Relaxed surfaces of Cu2HgGeTe4 (I-42m)

Miller indices refer to the conventional cell with roughly a = 6.2 Å, c = 12.2 Å. A slab's termination, or an adsorbate's site, needn't be the most stable one. Unless it was free, the lattice is the bulk crystal's, which may come from another functional.

A (001) slab with H added as an adsorbate (4 Cu, 2 Ge, 1 H, 2 Hg and 8 Te atoms), relaxed in RPBE with the first 11 atoms held:
17
Lattice="6.3475 0 0 0 6.3475 0 0 0 26.5135" pbc="T T F"
Cu 0 3.174 7.074
Te 1.869 1.601 7.249
Te 4.478 4.746 7.249
Hg 0 0 8.852
Ge 3.174 3.174 9.001
Te 4.694 1.671 10.648
Te 1.654 4.676 10.648
Cu 3.174 0 11.986
Cu 0 3.174 12.028
Te 1.52 1.502 13.365
Te 4.827 4.845 13.365
H 3.838 3.848 14.324
Ge 6.338 6.309 15.243
Hg 2.632 2.598 15.801
Te 4.89 1.458 17.113
Te 1.165 4.624 17.149
Cu 3.078 6.157 17.223

A (001) slab with H added as an adsorbate (4 Cu, 2 Ge, 1 H, 2 Hg and 8 Te atoms), relaxed in RPBE with the first 11 atoms held:
17
Lattice="6.3475 0 0 0 6.3475 0 0 0 26.5135" pbc="T T F"
Cu 0 3.174 7.074
Te 1.869 1.601 7.249
Te 4.478 4.746 7.249
Hg 0 0 8.852
Ge 3.174 3.174 9.001
Te 4.694 1.671 10.648
Te 1.654 4.676 10.648
Cu 3.174 0 11.986
Cu 0 3.174 12.028
Te 1.52 1.502 13.365
Te 4.827 4.845 13.365
Hg 3.268 3.069 15.035
Ge 0.102 6.269 15.105
Te 5.088 1.594 16.783
Te 1.639 4.468 17.159
Cu 3.464 6.157 17.221
H 3.041 4.919 18.255

A (001) slab with H added as an adsorbate (4 Cu, 2 Ge, 1 H, 2 Hg and 8 Te atoms), relaxed in RPBE with the first 11 atoms held:
17
Lattice="6.3475 0 0 0 6.3475 0 0 0 26.5135" pbc="T T F"
Cu 0 3.174 7.074
Te 1.869 1.601 7.249
Te 4.478 4.746 7.249
Hg 0 0 8.852
Ge 3.174 3.174 9.001
Te 4.694 1.671 10.648
Te 1.654 4.676 10.648
Cu 3.174 0 11.986
Cu 0 3.174 12.028
Te 1.52 1.502 13.365
Te 4.827 4.845 13.365
H 6.094 2.116 13.192
Hg 3.184 3.324 15.234
Ge 6.305 6.305 15.18
Te 4.908 1.612 16.857
Te 1.286 4.681 16.936
Cu 3.094 6.328 17.032

A (001) slab with H added as an adsorbate (4 Cu, 2 Ge, 1 H, 2 Hg and 8 Te atoms), relaxed in RPBE with the first 11 atoms held:
17
Lattice="6.3475 0 0 0 6.3475 0 0 0 26.5135" pbc="T T F"
Cu 0 3.174 7.074
Te 1.869 1.601 7.249
Te 4.478 4.746 7.249
Hg 0 0 8.852
Ge 3.174 3.174 9.001
Te 4.694 1.671 10.648
Te 1.654 4.676 10.648
Cu 3.174 0 11.986
Cu 0 3.174 12.028
Te 1.52 1.502 13.365
Te 4.827 4.845 13.365
Ge 6.305 6.284 15.008
Hg 3.093 2.969 15.287
H 4.1 4.093 16.44
Cu 3.261 5.442 16.701
Te 4.796 1.072 16.854
Te 0.877 4.72 16.897

A (001) slab with H added as an adsorbate (4 Cu, 2 Ge, 1 H, 2 Hg and 8 Te atoms), relaxed in RPBE with the first 11 atoms held:
17
Lattice="6.3475 0 0 0 6.3475 0 0 0 26.5135" pbc="T T F"
Cu 0 3.174 7.074
Te 1.869 1.601 7.249
Te 4.478 4.746 7.249
Hg 0 0 8.852
Ge 3.174 3.174 9.001
Te 4.694 1.671 10.648
Te 1.654 4.676 10.648
Cu 3.174 0 11.986
Cu 0 3.174 12.028
Te 1.52 1.502 13.365
Te 4.827 4.845 13.365
H 0.064 3.216 13.583
Ge 0.009 6.336 15.144
Hg 3.193 3.166 15.186
Te 4.997 1.613 16.857
Te 1.362 4.701 16.855
Cu 3.178 6.333 16.994

A (001) slab (4 Cu, 2 Ge, 2 Hg and 8 Te atoms), relaxed in RPBE with the first 11 atoms held:
16
Lattice="6.3475 0 0 0 6.3475 0 0 0 26.5135" pbc="T T F"
Cu 0 3.174 7.074
Te 1.869 1.601 7.249
Te 4.478 4.746 7.249
Hg 0 0 8.852
Ge 3.174 3.174 9.001
Te 4.694 1.671 10.648
Te 1.654 4.676 10.648
Cu 3.174 0 11.986
Cu 0 3.174 12.028
Te 1.52 1.502 13.365
Te 4.827 4.845 13.365
Ge 0.001 6.345 15
Hg 3.158 3.153 15.178
Te 5.052 1.564 16.763
Te 1.299 4.782 16.765
Cu 3.186 6.33 16.932
